Relaxed surfaces of Pt2GeSi (P21/c)

Miller indices refer to the conventional cell with roughly a = 7.3 Å, b = 5.7 Å, c = 7.1 Å, beta = 121.2°. A slab's termination, or an adsorbate's site, needn't be the most stable one. Unless it was free, the lattice is the bulk crystal's, which may come from another functional.

A (100) slab (8 Ge, 16 Pt and 8 Si atoms), relaxed in r2SCAN:
32
Lattice="5.68 0 0 0 7.0611 0 0 0 25.774" pbc="T T F"
Ge 4.633 0.956 7.124
Ge 3.888 4.486 7.124
Pt 0.009 3.061 8.266
Pt 2.831 6.592 8.266
Pt 2.889 2.395 8.48
Pt 5.631 5.926 8.48
Si 1.022 0.967 8.993
Si 1.818 4.497 8.993
Si 4.6 2.622 10.303
Si 3.92 6.153 10.303
Pt 0.046 0.564 11.199
Pt 2.909 1.145 11.203
Pt 2.794 4.094 11.199
Pt 5.611 4.675 11.203
Ge 1.061 2.604 12.284
Ge 1.779 6.135 12.284
Ge 3.901 0.927 13.49
Ge 4.619 4.457 13.49
Pt 0.069 2.386 14.571
Pt 2.886 2.967 14.575
Pt 2.771 5.916 14.571
Pt 5.634 6.497 14.575
Si 1.76 0.908 15.471
Si 1.08 4.439 15.471
Si 3.862 2.564 16.781
Si 4.658 6.094 16.781
Pt 0.049 1.135 17.294
Pt 2.791 4.666 17.294
Pt 2.849 0.47 17.508
Pt 5.671 4 17.508
Ge 1.792 2.575 18.65
Ge 1.048 6.105 18.65
